Relaxed structures: R-3 TiNb3O6(11-20) on Fd-3m Si(111)

1 cell of TiNb3O6(11-20) on 5 of Si(111), with [1-10-1] along [1-21]; the film is strained by +1.8% and −4.5% in the plane and +1.8% along its normal. The learned potential PET-MAD placed the film on the substrate, for up to three pairs of terminations. DFT then relaxed up to 6 Å on each side of the interface, with the rest of the substrate held and the rest of the film rigid, and the same atoms of each slab alone.

The interface (5 H, 36 Nb, 72 O, 80 Si and 12 Ti atoms), relaxed in r2SCAN+rVV10:
205
Lattice="0 6.6516 0 -9.6007 -3.3258 0 0 0 64" pbc="T T F"
H -9.589 -3.32 6.54
H -7.669 0.006 6.54
H -3.829 0.006 6.54
H -5.749 3.332 6.54
H -1.909 3.332 6.54
Si -9.592 -3.322 8.034
Si -7.672 0.004 8.034
Si -3.832 0.004 8.034
Si -5.752 3.33 8.034
Si -1.911 3.33 8.034
Si -7.673 -2.215 8.79
Si -9.593 1.111 8.79
Si -5.753 1.111 8.79
Si -1.913 1.111 8.79
Si -3.833 4.437 8.79
Si -7.671 -2.214 11.139
Si -9.591 1.112 11.139
Si -5.751 1.112 11.139
Si -1.911 1.112 11.139
Si -3.831 4.438 11.139
Si -9.591 -1.106 11.919
Si -5.751 -1.106 11.919
Si -7.671 2.22 11.919
Si -3.831 2.22 11.919
Si -1.911 5.546 11.919
Si -5.76 -1.109 14.266
Si -7.681 2.217 14.266
Si -3.84 2.217 14.266
Si 0 2.217 14.266
Si -1.92 5.543 14.266
Si -7.681 0 15.05
Si -3.84 0 15.05
Si 0 0 15.05
Si -5.76 3.326 15.05
Si -1.92 3.326 15.05
Si -7.681 0 17.401
Si -3.84 0 17.401
Si 0 0 17.401
Si -5.76 3.326 17.401
Si -1.92 3.326 17.401
Si -7.681 -2.217 18.185
Si -5.76 1.109 18.185
Si -1.92 1.109 18.185
Si -3.84 4.434 18.185
Si 0 4.434 18.185
Si -7.681 -2.217 20.537
Si -5.76 1.109 20.537
Si -1.92 1.109 20.537
Si -3.84 4.434 20.537
Si 0 4.434 20.537
Si -5.76 -1.109 21.321
Si -7.681 2.217 21.321
Si -3.84 2.217 21.321
Si 0 2.217 21.321
Si -1.92 5.543 21.321
Si -5.76 -1.109 23.672
Si -7.681 2.217 23.672
Si -3.84 2.217 23.672
Si 0 2.217 23.672
Si -1.92 5.543 23.672
Si -7.681 0 24.456
Si -3.84 0 24.456
Si 0 0 24.456
Si -5.76 3.326 24.456
Si -1.92 3.326 24.456
Si -7.646 0.04 26.791
Si -3.85 -0.012 26.827
Si -5.7 3.308 26.806
Si -1.914 3.351 26.84
Si -0.016 6.644 26.797
Si -7.655 -2.215 27.384
Si -9.569 1.112 27.626
Si -1.935 1.116 27.567
Si -5.738 1.116 27.665
Si -3.818 4.45 27.717
Si -7.637 -2.161 29.658
Si -2.067 1.175 29.932
Si -9.563 1.121 30.035
Si -5.686 1.098 30.042
Si -3.992 4.333 30.175
Si -2.004 5.536 30.346
Si -9.593 -1.209 30.508
Si -7.586 2.361 30.621
Si -5.932 -1.099 30.87
Si -3.85 2.155 31.137
O -9.346 -1.563 32.143
O -7.449 2.856 32.259
Nb -7.489 -1.822 33.119
O -0.585 5.548 33.34
O -7.667 0.136 33.826
Nb -0.609 0.931 33.802
Nb -8.186 2.283 34.05
O -5.742 -1.605 34.217
O -1.05 2.846 34.437
Ti -1.348 4.631 34.863
Ti -5.877 0.178 34.962
O -6.352 2.032 35.033
Nb -8.786 -0.695 35.403
O -1.579 0.068 35.388
O -9.281 1.459 35.739
Nb -6.717 3.937 35.68
O -4.412 0.093 36.046
O -6.938 -0.605 36.338
O -2.493 4.529 36.342
Nb -9.327 -3.167 36.413
Nb -2.767 -0.186 37.163
O -0.037 2.086 37.165
O -5.188 3.914 37.244
O -7.635 3.241 37.468
Nb -5.354 -0.69 37.856
O -2.798 1.777 37.867
Nb -3.329 3.925 38.103
O -0.921 -0.118 38.205
O -5.771 1.231 38.437
Ti -0.964 1.926 38.798
Ti -6.307 2.992 38.782
O -1.502 3.693 39.144
O -6.346 -1.608 39.372
Nb -3.946 0.998 39.48
O -4.466 3.148 39.714
Nb -1.925 5.606 39.745
O -9.231 -1.629 40.082
O -2.086 1.01 40.328
Nb -4.512 -1.536 40.429
O -7.239 2.831 40.401
Nb -7.559 -1.861 41.173
O -4.832 0.429 41.205
O -0.385 5.573 41.279
O -2.837 4.875 41.514
O -7.602 0.107 41.886
Nb -0.545 0.976 41.858
Nb -8.124 2.258 42.123
O -5.728 -1.795 42.226
O -0.977 2.888 42.462
Ti -5.765 0.263 42.819
Ti -1.506 4.655 42.803
O -6.302 2.03 43.165
O -1.545 0.055 43.394
Nb -8.746 -0.665 43.502
O -9.267 1.485 43.735
Nb -6.726 3.943 43.767
O -4.431 0.033 44.103
O -6.887 -0.653 44.349
O -2.439 4.494 44.422
Nb -9.313 -3.198 44.451
Nb -2.759 -0.199 45.195
O -0.031 2.092 45.227
O -5.186 3.91 45.3
O -7.638 3.212 45.535
Nb -5.345 -0.687 45.879
O -2.801 1.77 45.908
Nb -3.324 3.92 46.145
O -0.928 -0.132 46.248
O -5.777 1.225 46.483
Ti -0.964 1.926 46.841
Ti -6.307 2.992 46.825
O -1.502 3.693 47.187
O -6.346 -1.608 47.415
Nb -3.946 0.998 47.523
O -4.466 3.148 47.757
Nb -1.925 5.606 47.788
O -9.231 -1.629 48.125
O -2.086 1.01 48.371
O -7.239 2.831 48.444
Nb -4.512 -1.536 48.472
Nb -7.559 -1.861 49.216
O -4.832 0.429 49.248
O -0.385 5.573 49.322
O -2.837 4.875 49.557
O -7.602 0.107 49.929
Nb -0.545 0.976 49.901
Nb -8.124 2.258 50.166
O -5.728 -1.795 50.269
O -0.977 2.888 50.505
Ti -1.506 4.655 50.846
Ti -5.765 0.263 50.862
O -6.302 2.03 51.208
O -1.546 0.048 51.434
Nb -8.748 -0.664 51.55
O -9.269 1.477 51.777
Nb -6.729 3.948 51.78
O -4.464 -0.008 52.188
O -6.893 -0.656 52.392
Nb -9.302 -3.207 52.477
O -2.407 4.496 52.483
O -9.572 -1.272 53.312
Nb -2.768 -0.245 53.252
O -5.113 3.876 53.263
O -7.63 3.169 53.579
O -2.822 1.783 53.875
Nb -5.349 -0.724 53.987
Nb -3.267 3.946 54.237
O -0.884 -0.132 54.25
O -5.75 1.194 54.626
Ti -6.113 3.085 54.642
Ti -1.187 1.911 54.752
O -1.388 3.727 55.198
O -6.306 -1.87 55.492
Nb -3.94 0.934 55.67
O -4.393 3.067 55.825
Nb -1.894 5.619 55.877
O -1.934 1.043 56.302
Nb -4.468 5.081 56.591
O -4.843 0.227 57.215
O -2.725 4.929 57.471

The strained slab of R-3 TiNb3O6(11-20) alone (36 Nb, 72 O and 12 Ti atoms), relaxed in r2SCAN+rVV10:
120
Lattice="0 6.6516 0 -9.6007 -3.3258 0 0 0 38.4" pbc="T T F"
O -9.295 -1.613 6.546
O -7.16 3.058 6.817
Nb -7.568 -1.781 7.45
O -0.492 5.565 7.75
Nb -0.517 0.98 8.119
O -7.623 0.231 8.241
Nb -8.061 2.369 8.351
O -5.714 -1.468 8.569
O -1.02 2.883 8.818
Ti -1.253 4.679 9.257
Ti -5.896 0.231 9.386
O -6.269 2.111 9.44
Nb -8.762 -0.642 9.788
O -1.53 0.075 9.777
Nb -6.685 4.013 10.057
O -9.249 1.483 10.167
O -4.382 0.123 10.451
O -2.468 4.554 10.72
Nb -9.276 -3.13 10.789
O -6.921 -0.561 10.752
Nb -2.72 -0.17 11.528
O -0.015 2.117 11.547
O -5.14 3.942 11.633
O -7.587 3.284 11.856
Nb -5.31 -0.665 12.234
O -2.757 1.798 12.248
Nb -3.284 3.946 12.473
O -0.884 -0.092 12.594
O -5.736 1.254 12.828
Ti -0.923 1.95 13.176
Ti -6.265 3.017 13.16
O -1.46 3.717 13.522
O -6.304 -1.584 13.75
Nb -3.905 1.023 13.858
O -4.425 3.172 14.092
Nb -1.884 5.631 14.123
O -9.189 -1.605 14.46
O -2.045 1.034 14.706
Nb -4.471 -1.511 14.807
O -7.198 2.855 14.779
Nb -7.518 -1.837 15.551
O -4.79 0.454 15.583
O -0.344 5.598 15.657
O -2.796 4.899 15.892
Nb -0.503 1 16.236
O -7.56 0.131 16.264
Nb -8.083 2.282 16.502
O -5.687 -1.77 16.604
O -0.935 2.912 16.84
Ti -5.723 0.287 17.197
Ti -1.465 4.679 17.181
O -6.261 2.054 17.543
O -1.504 0.079 17.772
Nb -8.705 -0.64 17.88
O -9.226 1.509 18.113
Nb -6.684 3.968 18.145
O -4.389 0.058 18.481
O -6.845 -0.629 18.727
Nb -9.271 -3.174 18.829
O -2.397 4.518 18.8
O -9.591 -1.209 19.605
Nb -2.717 -0.174 19.573
O -5.144 3.935 19.678
O -7.596 3.236 19.913
Nb -5.304 -0.663 20.257
O -2.76 1.794 20.286
Nb -3.283 3.945 20.523
O -0.886 -0.107 20.626
O -5.736 1.249 20.861
Ti -0.923 1.95 21.219
Ti -6.265 3.017 21.203
O -1.46 3.717 21.565
O -6.304 -1.584 21.793
Nb -3.905 1.023 21.901
O -4.425 3.172 22.134
Nb -1.884 5.631 22.166
O -9.189 -1.605 22.503
O -2.045 1.034 22.749
Nb -4.471 -1.511 22.85
O -7.198 2.855 22.822
Nb -7.518 -1.837 23.594
O -4.79 0.454 23.626
O -0.344 5.598 23.7
O -2.796 4.899 23.935
O -7.56 0.131 24.307
Nb -0.503 1 24.278
Nb -8.083 2.282 24.544
O -5.687 -1.77 24.647
O -0.935 2.912 24.883
Ti -5.723 0.287 25.24
Ti -1.465 4.679 25.224
O -6.261 2.054 25.586
O -1.504 0.072 25.812
Nb -8.707 -0.64 25.928
O -9.227 1.502 26.155
Nb -6.687 3.972 26.158
O -4.422 0.016 26.566
O -6.851 -0.631 26.77
Nb -9.261 -3.183 26.855
O -2.366 4.52 26.861
Nb -2.727 -0.221 27.63
O -5.072 3.901 27.64
O -9.531 -1.247 27.689
O -7.589 3.193 27.957
O -2.781 1.808 28.253
Nb -5.308 -0.7 28.365
O -0.842 -0.107 28.628
Nb -3.225 3.97 28.615
O -5.708 1.219 29.004
Ti -6.072 3.109 29.02
Ti -1.145 1.935 29.13
O -1.347 3.752 29.576
O -6.265 -1.845 29.87
Nb -3.898 0.959 30.048
O -4.352 3.092 30.203
Nb -1.853 5.644 30.256
O -1.892 1.068 30.68
Nb -4.426 5.106 30.969
O -4.802 0.252 31.593
O -2.683 4.954 31.849
